Relaxed structures: R-3c Ba3W2O9(01-12) on Fm-3m Cs2PbCl6(110)

1 cell of Ba3W2O9(01-12) on 1 of Cs2PbCl6(110), with [01-1-1] along [1-10]; the film is strained by +2.7% and −1.3% in the plane and +0.2% along its normal. The learned potential PET-MAD placed the film on the substrate, for up to three pairs of terminations. DFT then relaxed up to 6 Å on each side of the interface, with the rest of the substrate held and the rest of the film rigid, and the same atoms of each slab alone.

The interface (24 Ba, 30 Cl, 10 Cs, 72 O, 5 Pb and 16 W atoms), relaxed in r2SCAN+rVV10:
157
Lattice="7.3373 0 0 0 10.3765 0 0 0 56" pbc="T T F"
Cl 5.481 -0.001 7.18
Cl 1.843 10.371 7.179
Pb 7.332 10.374 8.875
Cs 3.665 2.471 9.019
Cl 7.333 2.543 8.953
Cl 7.326 7.827 8.951
Cs 3.667 7.899 9.014
Cl 1.765 10.373 10.735
Cl 5.565 10.373 10.739
Cl 1.89 5.188 10.784
Cl 5.441 5.185 10.78
Cs 0 2.594 12.611
Cl 3.669 2.644 12.611
Pb 3.669 5.188 12.611
Cl 3.669 7.732 12.611
Cs 0 7.782 12.611
Cl 1.87 5.188 14.41
Cl 5.468 5.188 14.41
Cl 1.799 0 14.48
Cl 5.538 0 14.48
Pb 0 0 16.279
Cl 0 2.544 16.279
Cs 3.669 2.594 16.279
Cl 0 7.832 16.279
Cs 3.669 7.782 16.279
Cl 1.799 0 18.078
Cl 5.538 0 18.078
Cl 1.87 5.188 18.149
Cl 5.468 5.188 18.149
Cl 3.666 7.721 19.924
Cs 0.002 7.794 19.928
Cs -0.001 2.603 19.973
Cl 3.674 2.647 19.978
Pb 3.67 5.173 19.951
Cl 5.542 0.026 21.78
Cl 1.789 0.051 21.755
Cl 1.883 5.191 21.774
Cl 5.465 5.207 21.769
Cl 0.053 7.822 23.533
Cs 3.677 7.873 23.452
Pb 0.011 10.348 23.585
Cl 7.304 2.521 23.667
Cs 3.708 2.683 23.938
Cl 1.948 0.1 25.237
Cl 5.457 10.291 25.289
O 3.901 1.852 27.158
O 0.245 8.91 27.288
O 2.696 4.371 28.044
O 6.353 6.339 28.069
Ba 6.442 1.004 28.218
Ba 2.755 9.669 28.279
W 3.291 2.778 28.566
W 6.949 7.919 28.627
O 1.683 1.888 28.838
O 5.34 8.808 28.898
O 5.138 3.416 29.046
O 1.47 7.269 29.091
O 4.136 1.216 29.853
Ba 0.528 4.614 29.869
Ba 4.193 6.083 29.9
O 0.482 9.48 29.937
O 3.119 3.46 30.588
O 6.787 7.228 30.626
O 6.608 1.906 30.752
O 2.951 8.767 30.798
W 4.995 2.707 31
W 1.335 7.972 31.045
Ba 1.857 1.081 31.609
O 5.485 4.369 31.573
O 1.811 6.296 31.598
Ba 5.541 9.612 31.634
O 4.363 1.921 32.499
O 0.7 8.735 32.553
O 0.788 3.566 32.669
O 4.457 7.085 32.676
Ba 3.303 4.429 33.531
Ba 6.976 6.232 33.533
O 3.332 9.557 33.55
O 6.999 1.105 33.552
W 0.147 2.747 34.153
W 3.814 7.915 34.154
O 5.893 3.569 34.423
O 2.223 7.092 34.424
O 2.054 2.005 34.524
O 5.718 8.658 34.525
Ba 4.716 0.931 35.308
O 1.045 4.226 35.306
O 4.717 6.436 35.311
Ba 1.045 9.731 35.31
O 0.04 2.006 36.096
O 3.708 8.655 36.092
O 3.536 3.573 36.197
O 7.208 7.095 36.191
W 1.947 2.747 36.465
W 5.615 7.914 36.464
O 2.434 1.107 37.07
Ba 6.124 4.428 37.087
Ba 2.456 6.233 37.086
O 6.095 9.557 37.066
O 1.295 3.55 37.953
O 4.964 7.117 37.957
O 5.034 1.926 38.1
O 1.365 8.737 38.101
Ba 0.206 1.044 38.97
O 3.9 4.369 38.987
O 0.23 6.293 38.989
Ba 3.871 9.617 38.968
W 4.381 2.727 39.59
W 0.715 7.936 39.59
O 2.791 1.904 39.861
O 6.461 8.757 39.86
O 6.286 3.47 39.962
O 2.622 7.193 39.961
O 5.284 1.247 40.748
Ba 1.612 4.543 40.747
Ba 5.284 6.12 40.745
O 1.613 9.414 40.743
O 4.276 3.467 41.529
O 0.608 7.195 41.533
O 0.439 1.907 41.628
O 4.103 8.761 41.634
W 6.182 2.725 41.901
W 2.514 7.935 41.902
Ba 3.023 1.044 42.523
O 6.663 4.369 42.503
O 3.002 6.295 42.506
Ba 6.692 9.616 42.524
O 5.532 1.929 43.394
O 1.863 8.738 43.389
O 1.97 3.53 43.529
O 5.638 7.138 43.53
O 0.858 1.099 44.504
Ba 4.475 4.404 44.453
Ba 0.807 6.265 44.455
O 4.526 9.57 44.502
W 1.34 2.778 45.043
W 5.007 7.893 45.044
O 7.064 3.582 45.29
O 3.395 7.087 45.292
O 3.214 2.043 45.484
O 6.88 8.626 45.483
O 2.206 4.289 46.141
O 5.877 6.379 46.144
Ba 5.804 0.849 46.24
Ba 2.133 9.819 46.241
O 1.193 2.11 47.023
O 4.861 8.56 47.02
O 4.673 3.63 47.213
O 1.007 7.044 47.214
W 3.047 2.767 47.475
W 6.715 7.901 47.475
Ba 7.245 4.467 47.788
Ba 3.575 6.203 47.79
O 3.646 1.172 47.998
O 7.306 9.498 47.997
O 2.421 3.815 48.799
O 6.09 6.857 48.803

The strained slab of R-3c Ba3W2O9(01-12) alone (24 Ba, 72 O and 16 W atoms), relaxed in r2SCAN+rVV10:
112
Lattice="7.3373 0 0 0 10.3765 0 0 0 34.56" pbc="T T F"
O 3.917 1.669 6.503
O 0.25 8.972 6.505
O 2.71 4.284 7.284
O 6.377 6.357 7.281
Ba 6.437 0.996 7.515
Ba 2.768 9.644 7.514
W 3.306 2.706 7.837
W 6.974 7.934 7.837
O 1.691 1.832 8.127
O 5.36 8.81 8.126
O 5.152 3.366 8.297
O 1.483 7.274 8.297
Ba 0.544 4.595 9.096
Ba 4.213 6.046 9.096
O 4.157 1.175 9.171
O 0.49 9.467 9.172
O 3.134 3.427 9.838
O 6.801 7.216 9.836
O 6.625 1.893 10.022
O 2.958 8.747 10.022
W 5.01 2.69 10.272
W 1.341 7.953 10.271
O 5.492 4.367 10.81
O 1.822 6.274 10.81
Ba 1.874 1.059 10.873
Ba 5.543 9.583 10.873
O 4.385 1.933 11.786
O 0.716 8.709 11.786
O 0.803 3.56 11.921
O 4.472 7.08 11.924
O 7.016 1.096 12.803
Ba 3.32 4.42 12.782
Ba 6.993 6.223 12.785
O 3.349 9.548 12.801
W 0.164 2.738 13.405
W 3.831 7.906 13.405
O 5.91 3.56 13.675
O 2.24 7.083 13.675
O 2.071 1.996 13.775
O 5.735 8.649 13.776
Ba 4.733 0.922 14.559
O 1.062 4.217 14.557
O 4.733 6.427 14.562
Ba 1.062 9.722 14.561
O 0.057 1.997 15.347
O 3.725 8.646 15.344
O 3.552 3.564 15.449
O 7.225 7.086 15.443
W 1.964 2.738 15.717
W 5.632 7.905 15.715
O 2.451 1.098 16.321
Ba 6.141 4.419 16.338
Ba 2.473 6.224 16.337
O 6.112 9.548 16.317
O 1.312 3.541 17.204
O 4.981 7.108 17.208
O 5.05 1.917 17.352
O 1.382 8.729 17.353
Ba 0.223 1.035 18.221
O 3.916 4.36 18.238
O 0.247 6.284 18.24
Ba 3.888 9.608 18.219
W 4.398 2.718 18.842
W 0.731 7.927 18.841
O 2.807 1.895 19.112
O 6.477 8.748 19.112
O 6.303 3.461 19.213
O 2.638 7.185 19.212
O 5.301 1.238 19.999
Ba 1.629 4.534 19.998
Ba 5.3 6.111 19.996
O 1.63 9.405 19.994
O 4.293 3.458 20.78
O 0.625 7.186 20.784
O 0.455 1.898 20.879
O 4.12 8.753 20.885
W 6.199 2.716 21.152
W 2.531 7.926 21.154
Ba 3.04 1.036 21.774
O 6.68 4.36 21.754
O 3.019 6.287 21.758
Ba 6.709 9.607 21.775
O 5.548 1.92 22.645
O 1.88 8.729 22.641
O 1.987 3.522 22.78
O 5.655 7.129 22.782
Ba 4.492 4.395 23.704
Ba 0.824 6.256 23.706
O 0.875 1.09 23.755
O 4.542 9.561 23.753
W 1.357 2.769 24.295
W 5.024 7.884 24.295
O 7.081 3.573 24.541
O 3.412 7.078 24.543
O 3.231 2.034 24.735
O 6.897 8.617 24.734
O 2.222 4.28 25.392
O 5.894 6.37 25.395
Ba 5.821 0.84 25.491
Ba 2.15 9.811 25.492
O 1.21 2.101 26.274
O 4.877 8.551 26.271
O 4.689 3.621 26.465
O 1.024 7.035 26.465
W 3.064 2.758 26.726
W 6.732 7.892 26.726
Ba 7.262 4.458 27.039
Ba 3.591 6.194 27.041
O 3.663 1.163 27.25
O 7.323 9.489 27.248
O 2.438 3.806 28.05
O 6.107 6.848 28.054
